Relaxed structures: Fm-3m SrS(100) on R-3m Ba3V2O8(0001)

5 cells of SrS(100) on 3 of Ba3V2O8(0001), with [001] along [1-210]; the film is strained by −0.8% and −4.5% in the plane and +1.1% along its normal. The learned potential PET-MAD placed the film on the substrate, for up to three pairs of terminations. DFT then relaxed up to 6 Å on each side of the interface, with the rest of the substrate held and the rest of the film rigid, and the same atoms of each slab alone.

The interface (27 Ba, 72 O, 30 S, 30 Sr and 18 V atoms), relaxed in r2SCAN+rVV10:
177
Lattice="5.7508 0 0 -2.8754 14.9409 0 0 0 50.4" pbc="T T F"
Ba 2.881 4.979 6.544
Ba 0.006 9.959 6.544
Ba -2.87 14.939 6.544
O 2.853 0.064 6.993
O 4.268 2.442 7.003
O 1.503 2.477 7.006
O -0.022 5.044 6.993
O 1.392 7.423 7.003
O -1.373 7.457 7.006
O 2.853 10.025 6.993
O -1.483 12.403 7.003
O 1.503 12.437 7.006
V 2.876 1.658 7.594
V 0.001 6.638 7.594
V 2.876 11.618 7.594
O 2.874 4.974 9.011
O -0.001 9.954 9.011
O 2.874 14.935 9.011
Ba 0.001 3.327 9.084
Ba 2.877 8.307 9.084
Ba 0.001 13.287 9.084
O 2.877 1.642 9.306
O 0.001 6.622 9.306
O 2.877 11.602 9.306
V 0 0 10.721
V 2.875 4.98 10.721
V 0 9.961 10.721
O 0 1.615 11.288
O 1.476 4.173 11.288
O 4.274 4.173 11.288
O 2.875 6.596 11.288
O -1.399 9.153 11.288
O 1.399 9.153 11.288
O 0 11.576 11.288
O -1.476 14.133 11.288
O 1.476 14.133 11.288
Ba 2.875 1.66 11.862
Ba 0 6.64 11.862
Ba 2.875 11.621 11.862
Ba 0 3.32 13.494
Ba 2.875 8.3 13.494
Ba 0 13.281 13.494
O 1.399 0.808 14.068
O 4.352 0.808 14.068
O 2.875 3.365 14.068
O 1.476 5.788 14.068
O 4.274 5.788 14.068
O 0 8.345 14.068
O -1.399 10.768 14.068
O 1.399 10.768 14.068
O 2.875 13.325 14.068
V 0 0 14.651
V 2.875 4.98 14.651
V 0 9.961 14.651
O 0 3.32 16.096
O 2.875 8.3 16.096
O 0 13.281 16.096
Ba 2.875 1.66 16.226
Ba 0 6.64 16.226
Ba 2.875 11.621 16.226
O 0 0 16.355
O 2.875 4.98 16.355
O 0 9.961 16.355
V 0 3.32 17.8
V 2.875 8.3 17.8
V 0 13.281 17.8
O 1.399 2.512 18.383
O 4.352 2.512 18.383
O 0 4.936 18.383
O 1.476 7.493 18.383
O 4.275 7.493 18.383
O 2.875 9.916 18.383
O -1.399 12.473 18.383
O 1.399 12.473 18.383
O 0 14.896 18.383
Ba 0 0 18.957
Ba 2.875 4.98 18.957
Ba 0 9.961 18.957
Ba 2.875 1.66 20.589
Ba 0 6.64 20.589
Ba 2.875 11.621 20.589
O 0 1.705 21.163
O 1.399 4.128 21.163
O 4.352 4.128 21.163
O 2.875 6.685 21.163
O -1.476 9.108 21.163
O 1.476 9.108 21.163
O 0 11.665 21.163
O -1.399 14.089 21.163
O 1.399 14.089 21.163
V 0 3.324 21.728
V 2.878 8.3 21.724
V -0.001 13.283 21.725
O 3.157 1.839 23.248
O 2.5 11.669 23.233
O 0.252 6.623 23.268
Ba 2.726 14.888 23.335
O 0.109 3.377 23.423
Ba 2.716 4.931 23.384
O 2.834 8.353 23.421
Ba 0.194 9.867 23.368
O 0.014 13.383 23.42
V 2.836 1.686 24.922
V 2.888 11.638 24.901
V -0.002 6.579 24.963
O 1.392 0.871 25.207
O -1.389 10.858 25.172
O 4.212 5.96 25.351
O 3.014 13.222 25.498
O 0.033 8.17 25.584
O 4.128 0.837 25.685
O 2.747 3.242 25.65
O 1.201 5.613 25.73
O 1.653 10.811 25.8
Ba -0.116 3.145 25.885
Ba 3.01 8.396 25.909
Ba 0.029 13.266 25.893
Sr 1.977 4.668 28.049
Sr 1.519 10.537 28.578
S 1.455 1.524 28.658
S 4.761 4.479 28.702
S -1.346 10.492 28.681
Sr 4.313 1.445 28.758
S 1.891 7.544 28.768
S 1.32 13.459 28.842
Sr -0.962 7.448 28.886
Sr -1.577 13.501 28.994
S 4.425 1.491 31.745
Sr 1.551 1.609 31.723
Sr 4.54 4.488 31.709
Sr -1.3 10.472 31.738
S 1.576 10.484 31.725
S 1.671 4.535 31.771
S -1.176 7.495 31.783
Sr 1.701 7.473 31.782
S -1.381 13.492 31.834
Sr 1.492 13.456 31.839
S 1.598 1.523 34.8
Sr 4.474 1.523 34.8
Sr 1.598 4.511 34.8
S 4.474 4.511 34.8
Sr -1.277 7.499 34.8
S 1.598 7.499 34.8
S -1.277 10.487 34.8
Sr 1.598 10.487 34.8
Sr -1.277 13.475 34.8
S 1.598 13.475 34.8
Sr 1.598 1.523 37.844
S 4.474 1.523 37.844
S 1.598 4.511 37.844
Sr 4.474 4.511 37.844
S -1.277 7.499 37.844
Sr 1.598 7.499 37.844
Sr -1.277 10.487 37.844
S 1.598 10.487 37.844
S -1.277 13.475 37.844
Sr 1.598 13.475 37.844
S 1.603 1.526 40.872
Sr 4.477 1.526 40.89
Sr 1.602 4.514 40.89
S 4.478 4.514 40.872
Sr -1.274 7.502 40.89
S 1.603 7.502 40.872
S -1.272 10.49 40.872
Sr 1.602 10.49 40.89
Sr -1.274 13.479 40.89
S 1.603 13.479 40.872
Sr 1.603 1.524 43.862
S 4.479 1.525 43.906
S 1.603 4.513 43.906
Sr 4.478 4.512 43.862
S -1.272 7.501 43.906
Sr 1.603 7.5 43.862
Sr -1.272 10.488 43.862
S 1.603 10.489 43.906
S -1.272 13.478 43.906
Sr 1.603 13.477 43.862

The strained slab of Fm-3m SrS(100) alone (30 S and 30 Sr atoms), relaxed in r2SCAN+rVV10:
60
Lattice="5.7508 0 0 -2.8754 14.9409 0 0 0 28.8" pbc="T T F"
S 1.596 1.514 6.817
S 4.472 4.502 6.817
S 1.597 7.49 6.817
S -1.279 10.478 6.817
S 1.596 13.466 6.817
Sr 4.472 1.513 6.863
Sr 1.596 4.501 6.863
Sr -1.279 7.489 6.863
Sr 1.597 10.477 6.863
Sr -1.279 13.465 6.863
Sr 1.595 1.513 9.832
Sr 4.47 4.501 9.832
Sr 1.595 7.49 9.832
Sr -1.281 10.478 9.832
Sr 1.595 13.466 9.832
S 4.469 1.514 9.851
S 1.594 4.503 9.851
S -1.282 7.491 9.851
S 1.594 10.479 9.851
S -1.282 13.467 9.851
S 1.593 1.512 12.877
Sr 4.469 1.512 12.877
Sr 1.593 4.5 12.877
S 4.469 4.5 12.877
Sr -1.282 7.489 12.877
S 1.593 7.489 12.877
S -1.282 10.477 12.877
Sr 1.593 10.477 12.877
Sr -1.282 13.465 12.877
S 1.593 13.465 12.877
Sr 1.593 1.512 15.921
S 4.469 1.512 15.921
S 1.593 4.5 15.921
Sr 4.469 4.5 15.921
S -1.282 7.489 15.921
Sr 1.593 7.489 15.921
Sr -1.282 10.477 15.921
S 1.593 10.477 15.921
S -1.282 13.465 15.921
Sr 1.593 13.465 15.921
S 1.598 1.516 18.948
S 4.473 4.504 18.948
S 1.598 7.492 18.948
S -1.277 10.48 18.948
S 1.598 13.468 18.948
Sr 4.472 1.515 18.967
Sr 1.597 4.504 18.967
Sr -1.279 7.492 18.967
Sr 1.597 10.48 18.967
Sr -1.279 13.468 18.967
Sr 1.598 1.514 21.938
Sr 4.473 4.502 21.938
Sr 1.598 7.49 21.938
Sr -1.277 10.478 21.938
Sr 1.598 13.466 21.938
S 4.474 1.515 21.983
S 1.598 4.503 21.983
S -1.277 7.491 21.983
S 1.598 10.479 21.983
S -1.277 13.467 21.983
